Relaxed structures from a DFT study of a neutral P atom on Si's site in H-covered Si(001)-2×1, strained by +3.0% in its plane

They can include metastable forms and reference structures, such as a clean host or a free molecule. Learned potentials proposed many of the starting structures, and made any amorphous part.

A slab (H48PSi223, net moment 0.8 μB), relaxed in r2SCAN+rVV10 with the first 64 atoms held:
272
Lattice="15.836 0 0 0 15.836 0 0 0 32.5" pbc="T T F"
H 1.154 1.98 6
H 2.805 1.98 6
H 5.113 1.98 6
H 6.764 1.98 6
H 9.072 1.98 6
H 10.723 1.98 6
H 13.031 1.98 6
H 14.682 1.98 6
H 1.154 5.939 6
H 2.805 5.939 6
H 5.113 5.939 6
H 6.764 5.939 6
H 9.072 5.939 6
H 10.723 5.939 6
H 13.031 5.939 6
H 14.682 5.939 6
H 1.154 9.898 6
H 2.805 9.898 6
H 5.113 9.898 6
H 6.764 9.898 6
H 9.072 9.898 6
H 10.723 9.898 6
H 13.031 9.898 6
H 14.682 9.898 6
H 1.154 13.857 6
H 2.805 13.857 6
H 5.113 13.857 6
H 6.764 13.857 6
H 9.072 13.857 6
H 10.723 13.857 6
H 13.031 13.857 6
H 14.682 13.857 6
Si 0 1.98 6.942
Si 3.959 1.98 6.942
Si 7.918 1.98 6.942
Si 11.877 1.98 6.942
Si 0 5.939 6.942
Si 3.959 5.939 6.942
Si 7.918 5.939 6.942
Si 11.877 5.939 6.942
Si 0 9.898 6.942
Si 3.959 9.898 6.942
Si 7.918 9.898 6.942
Si 11.877 9.898 6.942
Si 0 13.857 6.942
Si 3.959 13.857 6.942
Si 7.918 13.857 6.942
Si 11.877 13.857 6.942
Si 0 0 8.273
Si 3.959 0 8.273
Si 7.918 0 8.273
Si 11.877 0 8.273
Si 0 3.959 8.273
Si 3.959 3.959 8.273
Si 7.918 3.959 8.273
Si 11.877 3.959 8.273
Si 0 7.918 8.273
Si 3.959 7.918 8.273
Si 7.918 7.918 8.273
Si 11.877 7.918 8.273
Si 0 11.877 8.273
Si 3.959 11.877 8.273
Si 7.918 11.877 8.273
Si 11.877 11.877 8.273
Si 1.981 0.002 9.599
Si 5.938 0 9.604
Si 9.898 0 9.596
Si 13.855 0.002 9.605
Si 1.98 3.959 9.597
Si 5.939 3.959 9.603
Si 9.897 3.959 9.596
Si 13.856 3.959 9.604
Si 1.98 7.918 9.597
Si 5.939 7.918 9.603
Si 9.897 7.918 9.596
Si 13.856 7.918 9.604
Si 1.981 11.875 9.599
Si 5.938 11.877 9.604
Si 9.898 11.877 9.596
Si 13.855 11.875 9.606
Si 1.982 1.984 10.925
Si 5.938 1.981 10.933
Si 9.898 1.98 10.92
Si 13.854 1.983 10.937
Si 1.979 5.938 10.92
Si 5.938 5.939 10.931
Si 9.898 5.939 10.917
Si 13.857 5.938 10.933
Si 1.982 9.893 10.925
Si 5.938 9.896 10.933
Si 9.898 9.897 10.92
Si 13.854 9.894 10.937
Si 1.98 13.856 10.919
Si 5.938 13.857 10.932
Si 9.898 13.857 10.919
Si 13.856 13.857 10.932
Si 7.926 5.938 12.248
Si 0.008 1.981 12.254
Si 3.957 1.985 12.261
Si 7.926 1.976 12.25
Si 11.864 1.984 12.26
Si 0.008 5.938 12.253
Si 3.953 5.939 12.253
Si 11.867 5.939 12.252
Si 0.007 9.896 12.254
Si 3.957 9.893 12.261
Si 7.926 9.901 12.25
Si 11.864 9.894 12.26
Si 0.008 13.856 12.252
Si 3.951 13.857 12.251
Si 7.926 13.856 12.25
Si 11.869 13.857 12.251
Si 0.011 0 13.577
Si 3.947 0 13.578
Si 7.929 -0.001 13.577
Si 11.868 0 13.578
Si 0.011 3.96 13.578
Si 3.951 3.971 13.59
Si 7.929 3.959 13.572
Si 11.863 3.97 13.588
Si 0.011 7.916 13.578
Si 3.952 7.907 13.59
Si 7.93 7.918 13.572
Si 11.864 7.908 13.588
Si 0.01 11.877 13.577
Si 3.946 11.877 13.578
Si 7.929 11.878 13.577
Si 11.867 11.878 13.578
Si 1.978 0 14.926
Si 13.857 0 14.877
Si 1.978 3.96 14.929
Si 5.954 3.954 14.885
Si 9.883 3.952 14.933
Si 13.857 3.96 14.88
Si 1.978 7.917 14.929
Si 5.955 7.923 14.885
Si 9.883 7.925 14.933
Si 13.857 7.918 14.88
Si 1.978 11.877 14.926
Si 5.938 11.88 14.873
Si 9.898 11.881 14.923
Si 13.857 11.877 14.877
Si 5.938 15.833 14.873
Si 9.898 15.832 14.923
Si 5.932 1.974 16.192
Si 13.859 1.979 16.192
Si 5.938 5.939 16.207
Si 13.855 5.939 16.19
Si 5.932 9.903 16.192
Si 13.859 9.898 16.192
Si 5.935 13.857 16.192
Si 13.857 13.857 16.192
Si 1.976 1.979 16.262
Si 9.904 1.973 16.264
Si 1.978 5.939 16.26
Si 9.901 5.939 16.271
Si 1.976 9.898 16.262
Si 9.905 9.904 16.264
Si 1.977 13.857 16.261
Si 9.899 13.857 16.264
Si 3.991 1.978 17.548
Si 7.881 1.986 17.53
P 7.879 5.939 17.541
Si 3.991 9.899 17.548
Si 7.881 9.891 17.53
Si 11.921 9.9 17.55
Si 3.993 13.857 17.547
Si 7.879 13.857 17.542
Si 11.917 13.857 17.549
Si 15.798 13.856 17.549
Si 11.92 1.978 17.55
Si 15.798 1.98 17.55
Si 3.992 5.938 17.562
Si 11.92 5.939 17.564
Si 15.797 5.938 17.55
Si 15.798 9.897 17.55
Si 4.006 -0.001 18.873
Si 7.866 0.006 18.875
Si 11.931 -0.001 18.876
Si 15.784 -0.001 18.875
Si 3.999 3.956 18.872
Si 7.871 3.974 18.868
Si 11.941 3.956 18.875
Si 15.784 3.96 18.873
Si 4 7.921 18.872
Si 7.872 7.904 18.868
Si 11.941 7.922 18.875
Si 15.784 7.917 18.873
Si 4.006 11.878 18.873
Si 7.866 11.872 18.875
Si 11.931 11.879 18.876
Si 15.784 11.877 18.875
Si 1.977 0 20.085
Si 9.897 0 20.079
Si 1.973 3.961 20.086
Si 9.908 3.979 20.072
Si 1.973 7.916 20.087
Si 9.908 7.898 20.072
Si 1.977 11.877 20.085
Si 9.897 11.877 20.079
Si 5.936 0 20.3
Si 13.859 -0.001 20.309
Si 5.928 3.98 20.293
Si 13.864 3.96 20.311
Si 5.928 7.897 20.293
Si 13.864 7.916 20.311
Si 5.937 11.877 20.3
Si 13.859 11.878 20.309
Si 9.881 1.985 21.345
Si 9.882 9.892 21.345
Si 1.976 1.98 21.362
Si 1.977 5.938 21.366
Si 9.898 5.938 21.372
Si 1.976 9.897 21.362
Si 1.98 13.856 21.365
Si 9.894 13.857 21.361
Si 5.945 1.985 21.658
Si 13.858 1.98 21.676
Si 5.935 5.939 21.683
Si 13.86 5.939 21.682
Si 5.945 9.892 21.658
Si 13.857 9.897 21.676
Si 5.939 13.857 21.671
Si 13.86 13.856 21.68
Si 3.829 1.987 22.843
Si 8.048 1.984 22.848
Si 11.734 1.988 22.838
Si 3.829 9.89 22.843
Si 8.048 9.893 22.847
Si 11.734 9.889 22.838
Si 0.135 1.98 22.86
Si 0.136 5.938 22.863
Si 3.821 5.938 22.858
Si 8.049 5.938 22.858
Si 11.745 5.938 22.861
Si 0.135 9.897 22.86
Si 0.139 13.856 22.862
Si 3.83 13.856 22.852
Si 8.049 13.856 22.851
Si 11.741 13.856 22.852
Si 0.782 0.002 24.03
Si 3.202 0.004 24.021
Si 8.682 0.003 24.019
Si 11.098 0.006 24.013
Si 0.775 3.958 24.034
Si 3.193 3.957 24.03
Si 8.685 3.958 24.028
Si 11.101 3.958 24.026
Si 0.775 7.919 24.034
Si 3.193 7.92 24.03
Si 8.684 7.919 24.028
Si 11.101 7.919 24.026
Si 0.782 11.875 24.03
Si 3.201 11.872 24.021
Si 8.682 11.874 24.019
Si 11.098 11.87 24.013
H 0.298 0.004 25.444
H 3.701 0.011 25.429
H 8.187 0.011 25.429
H 11.597 0.024 25.421
H 11.599 3.95 25.435
H 0.284 3.957 25.445
H 3.693 3.954 25.437
H 8.185 3.956 25.436
H 0.285 7.919 25.445
H 3.694 7.923 25.437
H 8.185 7.92 25.436
H 11.599 7.927 25.435
H 0.297 11.872 25.444
H 3.701 11.866 25.428
H 8.188 11.865 25.429
H 11.598 11.852 25.421

A slab (H48PSi223, net moment 0.8 μB), relaxed in r2SCAN+rVV10 with the first 64 atoms held:
272
Lattice="15.836 0 0 0 15.836 0 0 0 32.5" pbc="T T F"
H 1.154 1.98 6
H 2.805 1.98 6
H 5.113 1.98 6
H 6.764 1.98 6
H 9.072 1.98 6
H 10.723 1.98 6
H 13.031 1.98 6
H 14.682 1.98 6
H 1.154 5.939 6
H 2.805 5.939 6
H 5.113 5.939 6
H 6.764 5.939 6
H 9.072 5.939 6
H 10.723 5.939 6
H 13.031 5.939 6
H 14.682 5.939 6
H 1.154 9.898 6
H 2.805 9.898 6
H 5.113 9.898 6
H 6.764 9.898 6
H 9.072 9.898 6
H 10.723 9.898 6
H 13.031 9.898 6
H 14.682 9.898 6
H 1.154 13.857 6
H 2.805 13.857 6
H 5.113 13.857 6
H 6.764 13.857 6
H 9.072 13.857 6
H 10.723 13.857 6
H 13.031 13.857 6
H 14.682 13.857 6
Si 0 1.98 6.942
Si 3.959 1.98 6.942
Si 7.918 1.98 6.942
Si 11.877 1.98 6.942
Si 0 5.939 6.942
Si 3.959 5.939 6.942
Si 7.918 5.939 6.942
Si 11.877 5.939 6.942
Si 0 9.898 6.942
Si 3.959 9.898 6.942
Si 7.918 9.898 6.942
Si 11.877 9.898 6.942
Si 0 13.857 6.942
Si 3.959 13.857 6.942
Si 7.918 13.857 6.942
Si 11.877 13.857 6.942
Si 0 0 8.273
Si 3.959 0 8.273
Si 7.918 0 8.273
Si 11.877 0 8.273
Si 0 3.959 8.273
Si 3.959 3.959 8.273
Si 7.918 3.959 8.273
Si 11.877 3.959 8.273
Si 0 7.918 8.273
Si 3.959 7.918 8.273
Si 7.918 7.918 8.273
Si 11.877 7.918 8.273
Si 0 11.877 8.273
Si 3.959 11.877 8.273
Si 7.918 11.877 8.273
Si 11.877 11.877 8.273
Si 1.979 0 9.595
Si 5.939 0 9.601
Si 9.897 0 9.594
Si 13.857 0 9.602
Si 1.979 3.958 9.595
Si 5.945 3.961 9.609
Si 9.891 3.961 9.602
Si 13.857 3.958 9.602
Si 1.979 7.918 9.595
Si 5.938 7.918 9.597
Si 9.898 7.918 9.59
Si 13.857 7.918 9.602
Si 1.979 11.878 9.595
Si 5.945 11.875 9.609
Si 9.891 11.875 9.602
Si 13.857 11.879 9.602
Si 1.979 1.979 10.917
Si 5.937 1.98 10.932
Si 9.9 1.979 10.919
Si 13.858 1.979 10.93
Si 1.975 5.938 10.914
Si 13.861 5.938 10.927
Si 5.928 5.954 10.938
Si 9.908 5.954 10.926
Si 1.975 9.898 10.914
Si 5.928 9.882 10.938
Si 9.908 9.882 10.926
Si 13.861 9.898 10.927
Si 1.978 13.857 10.917
Si 5.937 13.857 10.932
Si 9.899 13.856 10.919
Si 13.858 13.857 10.93
Si 0.008 1.979 12.247
Si 3.95 1.978 12.246
Si 7.926 1.985 12.241
Si 11.872 1.978 12.247
Si 0.008 5.938 12.247
Si 3.942 5.934 12.247
Si 7.925 5.947 12.249
Si 11.879 5.934 12.247
Si 0.008 9.898 12.247
Si 3.942 9.902 12.247
Si 7.925 9.889 12.249
Si 11.879 9.902 12.247
Si 0.008 13.857 12.247
Si 3.949 13.858 12.246
Si 7.926 13.851 12.241
Si 11.871 13.858 12.247
Si 0.011 0 13.572
Si 3.947 0 13.573
Si 7.929 0 13.575
Si 11.868 0 13.573
Si 0.011 3.959 13.571
Si 3.944 3.957 13.572
Si 7.929 3.963 13.589
Si 11.87 3.957 13.573
Si 0.011 7.918 13.568
Si 3.947 7.918 13.557
P 7.928 7.918 13.572
Si 11.869 7.918 13.556
Si 0.011 11.877 13.571
Si 3.945 11.88 13.572
Si 7.929 11.873 13.589
Si 11.87 11.88 13.573
Si 1.979 0 14.918
Si 5.938 0 14.868
Si 9.899 0 14.917
Si 13.858 0 14.87
Si 1.977 3.958 14.918
Si 5.933 3.952 14.869
Si 9.903 3.953 14.918
Si 13.859 3.958 14.87
Si 1.981 7.918 14.918
Si 5.941 7.918 14.858
Si 9.898 7.918 14.905
Si 13.856 7.918 14.87
Si 1.978 11.878 14.918
Si 5.934 11.884 14.869
Si 9.903 11.884 14.918
Si 13.859 11.878 14.87
Si 5.94 1.975 16.187
Si 13.857 1.979 16.184
Si 1.98 5.94 16.249
Si 5.956 5.933 16.175
Si 9.881 5.933 16.244
Si 13.857 5.94 16.18
Si 1.98 9.897 16.249
Si 5.956 9.904 16.175
Si 9.88 9.903 16.244
Si 13.857 9.897 16.18
Si 5.94 13.861 16.187
Si 13.857 13.857 16.184
Si 1.98 1.979 16.253
Si 9.897 1.976 16.256
Si 1.98 13.857 16.253
Si 9.897 13.861 16.256
Si 3.997 1.979 17.541
Si 7.881 1.979 17.544
Si 11.915 1.979 17.541
Si 15.799 1.98 17.542
Si 7.881 5.939 17.549
Si 15.799 5.941 17.539
Si 4.001 5.951 17.529
Si 11.91 5.951 17.529
Si 4.001 9.885 17.529
Si 7.881 9.897 17.549
Si 11.91 9.885 17.529
Si 15.799 9.895 17.539
Si 3.996 13.857 17.541
Si 7.881 13.858 17.544
Si 11.915 13.857 17.541
Si 15.799 13.856 17.542
Si 4.012 0 18.867
Si 7.868 0 18.87
Si 11.927 0 18.866
Si 15.786 0 18.866
Si 4.017 3.965 18.856
Si 7.868 3.956 18.869
Si 11.921 3.964 18.856
Si 15.786 3.961 18.863
Si 4.014 7.918 18.866
Si 7.868 7.918 18.872
Si 11.924 7.918 18.866
Si 15.786 7.918 18.865
Si 4.017 11.872 18.856
Si 7.868 11.88 18.869
Si 11.92 11.872 18.856
Si 15.786 11.875 18.863
Si 1.981 0 20.078
Si 9.898 0 20.082
Si 1.984 3.965 20.071
Si 9.898 3.961 20.08
Si 1.981 7.918 20.077
Si 9.898 7.918 20.083
Si 1.984 11.871 20.071
Si 9.898 11.875 20.08
Si 5.939 0 20.303
Si 13.856 0 20.299
Si 5.938 3.961 20.301
Si 13.854 3.964 20.292
Si 5.938 7.918 20.305
Si 13.856 7.918 20.298
Si 5.938 11.875 20.301
Si 13.853 11.871 20.292
Si 1.984 1.984 21.354
Si 9.898 1.98 21.361
Si 1.982 5.939 21.359
Si 9.897 5.938 21.364
Si 1.982 9.897 21.359
Si 9.897 9.898 21.364
Si 1.984 13.852 21.353
Si 9.898 13.855 21.361
Si 5.939 1.981 21.672
Si 13.854 1.983 21.664
Si 5.939 5.938 21.674
Si 13.855 5.939 21.669
Si 5.939 9.898 21.674
Si 13.855 9.897 21.669
Si 5.939 13.856 21.672
Si 13.854 13.853 21.664
Si 0.134 1.984 22.842
Si 0.134 5.939 22.848
Si 0.134 9.897 22.848
Si 0.134 13.852 22.842
Si 3.825 1.981 22.851
Si 8.053 1.981 22.853
Si 11.745 1.981 22.852
Si 3.825 5.939 22.854
Si 8.052 5.938 22.856
Si 11.744 5.939 22.854
Si 3.825 9.897 22.854
Si 8.052 9.897 22.856
Si 11.744 9.897 22.854
Si 3.825 13.855 22.851
Si 8.053 13.855 22.853
Si 11.745 13.855 22.852
Si 0.767 0 24.013
Si 3.185 0 24.022
Si 8.69 0 24.026
Si 11.109 0 24.025
Si 0.769 3.959 24.023
Si 3.187 3.959 24.028
Si 8.69 3.959 24.03
Si 11.108 3.959 24.028
Si 0.769 7.918 24.024
Si 3.187 7.918 24.028
Si 8.69 7.918 24.031
Si 11.108 7.918 24.029
Si 0.769 11.877 24.024
Si 3.187 11.877 24.027
Si 8.69 11.877 24.03
Si 11.108 11.877 24.029
H 0.267 -0.001 25.421
H 3.675 0 25.433
H 8.196 -0.001 25.436
H 11.604 0 25.434
H 0.271 3.957 25.431
H 3.682 3.959 25.437
H 8.194 3.958 25.439
H 11.605 3.959 25.437
H 0.272 7.918 25.433
H 3.681 7.918 25.438
H 8.194 7.917 25.44
H 11.604 7.918 25.438
H 0.27 11.878 25.432
H 3.681 11.877 25.437
H 8.194 11.877 25.439
H 11.604 11.876 25.438

A slab (H47PSi223), relaxed in r2SCAN+rVV10 with the first 64 atoms held:
271
Lattice="15.836 0 0 0 15.836 0 0 0 32.5" pbc="T T F"
H 1.154 1.98 6
H 2.805 1.98 6
H 5.113 1.98 6
H 6.764 1.98 6
H 9.072 1.98 6
H 10.723 1.98 6
H 13.031 1.98 6
H 14.682 1.98 6
H 1.154 5.939 6
H 2.805 5.939 6
H 5.113 5.939 6
H 6.764 5.939 6
H 9.072 5.939 6
H 10.723 5.939 6
H 13.031 5.939 6
H 14.682 5.939 6
H 1.154 9.898 6
H 2.805 9.898 6
H 5.113 9.898 6
H 6.764 9.898 6
H 9.072 9.898 6
H 10.723 9.898 6
H 13.031 9.898 6
H 14.682 9.898 6
H 1.154 13.857 6
H 2.805 13.857 6
H 5.113 13.857 6
H 6.764 13.857 6
H 9.072 13.857 6
H 10.723 13.857 6
H 13.031 13.857 6
H 14.682 13.857 6
Si 0 1.98 6.942
Si 3.959 1.98 6.942
Si 7.918 1.98 6.942
Si 11.877 1.98 6.942
Si 0 5.939 6.942
Si 3.959 5.939 6.942
Si 7.918 5.939 6.942
Si 11.877 5.939 6.942
Si 0 9.898 6.942
Si 3.959 9.898 6.942
Si 7.918 9.898 6.942
Si 11.877 9.898 6.942
Si 0 13.857 6.942
Si 3.959 13.857 6.942
Si 7.918 13.857 6.942
Si 11.877 13.857 6.942
Si 0 0 8.273
Si 3.959 0 8.273
Si 7.918 0 8.273
Si 11.877 0 8.273
Si 0 3.959 8.273
Si 3.959 3.959 8.273
Si 7.918 3.959 8.273
Si 11.877 3.959 8.273
Si 0 7.918 8.273
Si 3.959 7.918 8.273
Si 7.918 7.918 8.273
Si 11.877 7.918 8.273
Si 0 11.877 8.273
Si 3.959 11.877 8.273
Si 7.918 11.877 8.273
Si 11.877 11.877 8.273
Si 1.98 0 9.597
Si 5.938 0 9.604
Si 9.897 0 9.597
Si 13.857 0 9.604
Si 1.98 3.959 9.597
Si 5.938 3.959 9.604
Si 9.898 3.959 9.598
Si 13.857 3.959 9.604
Si 1.979 7.918 9.597
Si 5.938 7.918 9.604
Si 9.898 7.918 9.598
Si 13.857 7.918 9.604
Si 1.979 11.877 9.597
Si 5.938 11.877 9.604
Si 9.898 11.877 9.598
Si 13.857 11.877 9.604
Si 1.98 1.979 10.921
Si 5.938 1.979 10.935
Si 9.898 1.979 10.923
Si 13.857 1.979 10.935
Si 1.98 5.938 10.922
Si 5.938 5.938 10.935
Si 9.898 5.938 10.923
Si 13.857 5.938 10.935
Si 1.979 9.898 10.922
Si 5.938 9.898 10.935
Si 9.898 9.898 10.923
Si 13.857 9.898 10.935
Si 1.98 13.857 10.921
Si 5.938 13.857 10.935
Si 9.897 13.857 10.923
Si 13.857 13.857 10.935
Si 0.009 1.978 12.256
Si 3.951 1.979 12.256
Si 7.925 1.979 12.257
Si 11.87 1.979 12.256
Si 0.008 5.938 12.257
Si 3.951 5.938 12.257
Si 7.925 5.938 12.257
Si 11.87 5.938 12.257
Si 0.008 9.898 12.257
Si 3.951 9.898 12.257
Si 7.925 9.898 12.257
Si 11.87 9.898 12.257
Si 0.009 13.858 12.256
Si 3.951 13.857 12.257
Si 7.925 13.857 12.257
Si 11.87 13.857 12.256
Si 0.014 0 13.587
Si 3.947 0 13.586
Si 7.927 0 13.586
Si 11.868 0 13.586
Si 0.011 3.957 13.584
Si 3.948 3.958 13.585
Si 7.928 3.958 13.584
Si 11.867 3.958 13.584
Si 0.011 7.918 13.584
Si 3.948 7.918 13.585
Si 7.928 7.918 13.584
Si 11.867 7.918 13.584
Si 0.011 11.879 13.584
Si 3.948 11.878 13.585
Si 7.928 11.878 13.584
Si 11.867 11.878 13.585
Si 1.981 0 14.944
Si 5.936 0 14.89
Si 9.897 0 14.937
Si 13.859 0 14.889
Si 1.979 3.958 14.938
Si 5.937 3.958 14.888
Si 9.897 3.957 14.935
Si 13.858 3.957 14.888
Si 1.979 7.918 14.938
Si 5.938 7.918 14.889
Si 9.898 7.918 14.935
Si 13.858 7.918 14.889
Si 1.979 11.879 14.938
Si 5.937 11.879 14.889
Si 9.897 11.879 14.935
Si 13.858 11.88 14.888
Si 5.936 1.979 16.208
Si 13.859 1.978 16.208
Si 5.937 5.937 16.205
Si 13.859 5.936 16.204
Si 5.937 9.899 16.205
Si 13.859 9.9 16.204
Si 5.936 13.858 16.208
Si 13.858 13.858 16.208
Si 1.981 1.982 16.283
Si 9.897 1.979 16.276
Si 1.978 5.937 16.275
Si 9.898 5.937 16.272
Si 1.978 9.899 16.275
Si 9.898 9.899 16.272
Si 1.981 13.854 16.283
Si 9.897 13.857 16.276
Si 3.999 1.983 17.578
Si 7.878 1.978 17.568
Si 11.916 1.976 17.569
Si 15.798 1.981 17.575
Si 3.995 5.937 17.568
Si 7.88 5.936 17.564
Si 11.916 5.934 17.562
Si 15.799 5.938 17.57
Si 3.995 9.899 17.568
Si 7.88 9.9 17.564
Si 11.916 9.902 17.562
Si 15.798 9.898 17.57
Si 3.999 13.853 17.578
Si 7.878 13.859 17.568
Si 11.916 13.86 17.569
Si 15.798 13.855 17.575
Si 4.01 0 18.903
Si 7.866 0 18.9
Si 11.924 0 18.903
Si 15.783 0 18.903
Si 4.015 3.966 18.908
Si 7.866 3.957 18.894
Si 11.93 3.956 18.893
Si 15.784 3.962 18.904
Si 4.004 7.918 18.891
Si 7.866 7.918 18.886
Si 11.934 7.918 18.881
Si 15.785 7.918 18.898
Si 4.015 11.871 18.908
Si 7.866 11.879 18.894
Si 11.93 11.88 18.893
Si 15.783 11.874 18.904
Si 1.978 0 20.117
Si 9.893 0 20.121
Si 9.897 3.946 20.1
Si 1.98 3.961 20.118
Si 1.979 7.918 20.114
Si 9.904 7.918 20.085
Si 1.98 11.875 20.118
Si 9.897 11.89 20.101
Si 5.939 0 20.34
Si 13.853 0 20.34
Si 5.949 3.969 20.348
Si 13.851 3.963 20.342
Si 5.933 7.918 20.32
Si 13.853 7.918 20.33
Si 5.949 11.867 20.348
Si 13.851 11.874 20.342
Si 1.978 1.98 21.401
Si 9.892 1.981 21.403
Si 1.979 5.941 21.402
Si 9.904 5.937 21.357
Si 1.979 9.895 21.402
Si 9.904 9.899 21.357
Si 1.978 13.856 21.401
Si 9.892 13.855 21.403
Si 5.939 1.983 21.711
Si 13.851 1.981 21.713
Si 13.845 5.949 21.713
Si 5.949 5.964 21.717
Si 5.949 9.873 21.717
Si 13.845 9.887 21.713
Si 5.939 13.853 21.712
Si 13.851 13.855 21.713
Si 0.131 1.98 22.893
Si 3.825 1.981 22.892
Si 8.047 2 22.898
Si 11.736 1.983 22.897
Si 0.129 5.942 22.893
Si 3.828 5.945 22.896
Si 11.713 5.94 22.878
Si 8.094 6.023 22.86
Si 8.094 9.813 22.86
Si 0.129 9.894 22.893
Si 3.828 9.891 22.895
Si 11.714 9.896 22.878
Si 8.047 13.835 22.898
Si 0.131 13.855 22.893
Si 3.825 13.855 22.892
Si 11.736 13.853 22.897
Si 10.957 7.918 24.007
Si 0.77 0 24.067
Si 3.188 0 24.067
Si 8.681 0 24.069
Si 11.099 0 24.068
Si 0.77 3.962 24.066
Si 3.19 3.962 24.067
Si 8.676 4.012 24.059
Si 11.092 3.967 24.063
Si 0.766 7.918 24.072
Si 3.184 7.918 24.076
P 8.615 7.918 24.122
Si 8.676 11.824 24.059
Si 0.77 11.874 24.066
Si 3.19 11.874 24.067
Si 11.092 11.869 24.063
H 11.388 7.918 25.436
H 0.275 -0.001 25.477
H 3.683 0 25.476
H 8.189 -0.001 25.479
H 11.594 0 25.478
H 0.278 3.962 25.477
H 3.682 3.961 25.477
H 8.177 4.016 25.467
H 11.594 3.983 25.469
H 0.267 7.918 25.48
H 3.679 7.918 25.485
H 8.177 11.818 25.467
H 0.278 11.873 25.477
H 3.682 11.875 25.477
H 11.594 11.852 25.47
